Relaxed structures: P-6m2 WN(10-10) on I41/amd ZrSiO4(110)

10 cells of WN(10-10) on 3 of ZrSiO4(110), with [0001] along [001]; the film is strained by +3.7% and −1.5% in the plane and −0.6% along its normal. The learned potential PET-MAD placed the film on the substrate, for up to three pairs of terminations. DFT then relaxed up to 6 Å on each side of the interface, with the rest of the substrate held and the rest of the film rigid, and the same atoms of each slab alone.

The interface (50 N, 96 O, 24 Si, 50 W and 24 Zr atoms), relaxed in r2SCAN+rVV10:
244
Lattice="3.233 5.0422 0 -13.4123 5.0422 0 0 0 43.2" pbc="T T F"
O -1.353 1.093 6.67
O -6.497 3.938 6.656
O -0.949 3.938 6.656
O -9.217 6.136 6.67
O -3.668 6.136 6.67
O -8.813 8.98 6.656
Si -1.158 2.52 7.458
Si -9.021 7.562 7.458
Si -3.473 7.562 7.458
Zr -10.641 5.04 7.701
Zr -5.092 5.04 7.701
Zr 0.456 5.04 7.701
O -2.511 2.237 8.401
O -5.364 2.816 8.415
O 0.185 2.816 8.415
O -10.375 7.279 8.401
O -4.826 7.279 8.401
O -7.679 7.858 8.415
O -9.194 4.628 9.11
O -3.645 4.628 9.11
O 1.903 4.628 9.11
O -12.091 5.46 9.101
O -6.543 5.46 9.101
O -0.994 5.46 9.101
Zr -3.932 2.522 9.93
Zr 1.616 2.522 9.93
Zr -6.248 7.564 9.93
Si -0.001 0.001 9.958
Si -7.865 5.043 9.958
Si -2.317 5.043 9.958
O -0.136 1.362 10.818
O -7.724 3.679 10.813
O -2.176 3.679 10.813
O -8 6.404 10.818
O -2.451 6.404 10.818
O -10.04 8.722 10.813
O -2.912 1.364 11.41
O -4.95 3.677 11.412
O 0.598 3.677 11.412
O -10.776 6.407 11.41
O -5.228 6.407 11.41
O -7.266 8.719 11.412
Zr -6.706 2.521 12.278
Zr -1.158 2.521 12.278
Si -10.638 5.042 12.278
Si -5.09 5.042 12.278
Si 0.459 5.042 12.278
Zr -9.022 7.563 12.278
O -11.942 4.604 13.14
O -6.394 4.604 13.14
O -0.846 4.604 13.14
O -9.334 5.481 13.14
O -3.785 5.481 13.14
O 1.763 5.481 13.14
O -5.236 2.083 13.752
O 0.312 2.083 13.752
O -2.628 2.959 13.752
O -7.552 7.125 13.752
O -10.492 8.002 13.752
O -4.943 8.002 13.752
Zr 0 0 14.614
Si -3.932 2.521 14.614
Si 1.616 2.521 14.614
Zr -7.864 5.042 14.614
Zr -2.316 5.042 14.614
Si -6.247 7.563 14.614
O -9.626 3.889 15.475
O -4.078 3.889 15.475
O 1.471 3.889 15.475
O -11.65 6.195 15.475
O -6.102 6.195 15.475
O -0.553 6.195 15.475
O -1.012 1.153 16.087
O -6.852 3.889 16.087
O -1.304 3.889 16.087
O -8.876 6.195 16.087
O -3.327 6.195 16.087
O -9.168 8.932 16.087
Si -6.706 2.521 16.949
Si -1.158 2.521 16.949
Zr -10.638 5.042 16.949
Zr -5.09 5.042 16.949
Zr 0.459 5.042 16.949
Si -9.022 7.563 16.949
O -2.462 2.083 17.81
O -5.402 2.959 17.81
O 0.147 2.959 17.81
O -10.326 7.125 17.81
O -4.777 7.125 17.81
O -7.717 8.002 17.81
O -9.168 4.604 18.423
O -3.62 4.604 18.423
O 1.929 4.604 18.423
O -12.108 5.481 18.423
O -6.56 5.481 18.423
O -1.011 5.481 18.423
Si 0 0 19.284
Zr -3.932 2.521 19.284
Zr 1.616 2.521 19.284
Si -7.864 5.042 19.284
Si -2.316 5.042 19.284
Zr -6.247 7.563 19.284
O -7.702 3.676 20.141
O -8.027 6.406 20.147
O -2.444 6.43 20.108
O -10.05 8.698 20.111
O -0.148 1.366 20.173
O -2.167 3.676 20.173
O -5.227 6.39 20.682
O -7.27 8.736 20.682
O -2.95 1.388 20.849
O -4.921 3.653 20.771
O -10.806 6.432 20.774
O 0.639 3.654 20.85
Zr -6.646 2.517 21.577
Si -10.673 5.027 21.569
Si -5.058 5.056 21.569
Zr -9.084 7.568 21.587
Zr -1.157 2.522 21.735
Si 0.461 5.043 21.695
O -12.039 4.58 22.313
O -3.69 5.508 22.307
O -6.379 4.656 22.434
O -9.355 5.423 22.44
O -0.88 4.546 22.49
O 1.798 5.539 22.498
O -4.93 7.895 22.942
O -7.572 7.239 22.954
O -5.394 2.188 23.321
O -10.328 7.893 23.344
O 0.387 2.071 23.438
O -2.688 2.976 23.42
Zr -7.872 5.028 23.803
Si -6.245 7.555 23.815
Zr -13.305 5.018 23.92
Zr -2.416 5.077 23.912
Si -4.105 2.645 24.294
Si -11.609 7.426 24.323
O -4.369 4.394 24.536
O -11.347 5.683 24.577
O 1.586 4.122 24.719
O -0.649 5.963 24.683
O -6.481 6.24 24.734
O -9.234 3.812 24.759
N -4.33 2.692 26.114
N -6.845 4.142 26.058
N -9.05 5.897 26.096
N -11.464 7.37 26.147
N -9.819 9.867 26.148
N -1.865 1.406 26.214
N -2.699 5.357 26.166
N -0.46 3.733 26.256
N -4.95 6.843 26.417
N -7.534 8.29 26.433
W -4.772 4.688 26.627
W -11.069 5.36 26.723
W -0.66 5.762 26.732
W -8.78 3.745 26.837
W 1.655 4.357 26.752
W -7.028 6.107 26.778
W -0.047 1.868 26.939
W -3.095 7.331 26.915
W -9.332 7.776 26.887
W -2.363 3.327 26.991
N -3.181 1.827 28.417
N -0.805 0.571 28.507
N 1.131 3.293 28.459
N -5.444 3.64 28.45
N -1.472 4.69 28.512
N -7.848 5.101 28.476
N -10.183 6.636 28.461
N -11.754 4.563 28.557
N -3.667 6.409 28.621
N -6.057 7.895 28.629
W -3.479 4.401 29.239
W -5.778 5.828 29.166
W -8.2 7.029 29.201
W -10.35 8.754 29.223
W -1.35 2.533 29.255
W -9.859 4.678 29.339
W 0.473 5.037 29.292
W -12.213 6.396 29.28
W -1.774 6.759 29.325
W -7.37 3.252 29.358
N -1.926 1.394 30.934
N -4.285 2.907 30.934
N -0.309 3.915 30.934
N -6.644 4.42 30.934
N -12.979 4.924 30.934
N -2.669 5.428 30.934
N -9.003 5.932 30.934
N -5.028 6.941 30.934
N -11.363 7.445 30.934
N -7.387 8.453 30.934
W 0.062 1.898 31.75
W -6.273 2.403 31.75
W -2.297 3.411 31.75
W -8.632 3.915 31.75
W 1.678 4.42 31.75
W -4.656 4.924 31.75
W -10.991 5.428 31.75
W -0.681 5.932 31.75
W -7.016 6.436 31.75
W -9.375 7.949 31.75
N -0.743 0.648 33.369
N -3.102 2.16 33.369
N 0.874 3.169 33.369
N -5.461 3.673 33.369
N -1.485 4.682 33.369
N -7.82 5.186 33.369
N -3.845 6.194 33.369
N -10.179 6.699 33.369
N -6.204 7.707 33.369
N -8.563 9.22 33.369
W -1.117 2.664 34.211
W -7.452 3.169 34.211
W -3.476 4.177 34.211
W -9.811 4.681 34.211
W 0.5 5.185 34.211
W -5.835 5.69 34.211
W -12.17 6.194 34.211
W -1.859 6.698 34.211
W -8.194 7.202 34.211
W -10.553 8.715 34.211
N -1.921 1.406 35.862
N -4.28 2.918 35.862
N -0.304 3.927 35.862
N -6.639 4.431 35.862
N -12.974 4.935 35.862
N -2.663 5.439 35.862
N -8.998 5.944 35.862
N -5.022 6.952 35.862
N -11.357 7.456 35.862
N -7.382 8.465 35.862
W 0.067 1.907 36.548
W -6.268 2.411 36.548
W -2.292 3.419 36.548
W -8.627 3.923 36.548
W 1.683 4.428 36.548
W -4.652 4.932 36.548
W -10.986 5.436 36.548
W -0.676 5.94 36.548
W -7.011 6.445 36.548
W -9.37 7.957 36.548

The strained slab of P-6m2 WN(10-10) alone (50 N and 50 W atoms), relaxed in r2SCAN+rVV10:
100
Lattice="3.233 5.0422 0 -13.4123 5.0422 0 0 0 24" pbc="T T F"
N -1.963 1.309 6.803
N -4.322 2.821 6.803
N -0.346 3.83 6.803
N -6.681 4.334 6.803
N -2.706 5.343 6.803
N -9.04 5.847 6.803
N -5.065 6.855 6.803
N -11.399 7.36 6.803
N -7.424 8.368 6.803
N -9.783 9.881 6.803
W 0.025 1.812 7.505
W -2.334 3.325 7.505
W -8.669 3.83 7.505
W 1.641 4.334 7.505
W -4.694 4.838 7.505
W -11.029 5.342 7.505
W -0.718 5.846 7.505
W -7.053 6.351 7.505
W -3.077 7.359 7.505
W -9.412 7.863 7.505
N -0.782 0.555 9.159
N -3.14 2.069 9.159
N 0.836 3.078 9.159
N -5.5 3.581 9.159
N -1.524 4.589 9.159
N -7.859 5.093 9.159
N -3.882 6.103 9.159
N -10.217 6.607 9.159
N -6.242 7.615 9.159
N -8.601 9.128 9.159
W -1.152 2.571 9.904
W -7.488 3.075 9.904
W -3.512 4.085 9.904
W -9.846 4.59 9.904
W 0.463 5.093 9.904
W -5.871 5.596 9.903
W -12.206 6.101 9.903
W -1.895 6.605 9.904
W -8.229 7.111 9.904
W -10.589 8.621 9.904
N -1.965 1.303 11.562
N -4.325 2.816 11.562
N -0.349 3.824 11.562
N -6.684 4.328 11.562
N -2.708 5.337 11.562
N -9.043 5.841 11.562
N -5.067 6.849 11.562
N -11.402 7.354 11.562
N -7.426 8.362 11.562
N -9.786 9.875 11.562
W 0.023 1.807 12.378
W -2.337 3.32 12.378
W -8.671 3.824 12.378
W 1.639 4.328 12.378
W -4.696 4.832 12.378
W -11.031 5.337 12.378
W -0.72 5.841 12.378
W -7.055 6.345 12.378
W -3.079 7.354 12.378
W -9.414 7.858 12.378
N -0.782 0.557 13.997
N -3.141 2.069 13.997
N 0.834 3.078 13.997
N -5.5 3.582 13.997
N -1.525 4.59 13.997
N -7.86 5.095 13.997
N -3.884 6.103 13.997
N -10.219 6.607 13.997
N -6.243 7.616 13.997
N -8.602 9.128 13.997
W -1.156 2.573 14.839
W -7.491 3.077 14.839
W -3.515 4.086 14.839
W -9.85 4.59 14.839
W 0.46 5.094 14.839
W -5.874 5.598 14.839
W -12.209 6.103 14.839
W -1.899 6.607 14.839
W -8.234 7.111 14.839
W -10.593 8.624 14.839
N -1.96 1.315 16.491
N -4.319 2.827 16.491
N -0.344 3.836 16.491
N -6.678 4.34 16.491
N -2.703 5.348 16.491
N -9.037 5.853 16.491
N -5.062 6.861 16.491
N -11.397 7.365 16.491
N -7.421 8.374 16.491
N -9.78 9.886 16.491
W 0.027 1.815 17.176
W -2.332 3.328 17.176
W -8.667 3.832 17.176
W 1.644 4.336 17.176
W -4.691 4.841 17.176
W -11.026 5.345 17.176
W -0.715 5.849 17.176
W -7.05 6.353 17.176
W -3.075 7.362 17.176
W -9.409 7.866 17.176
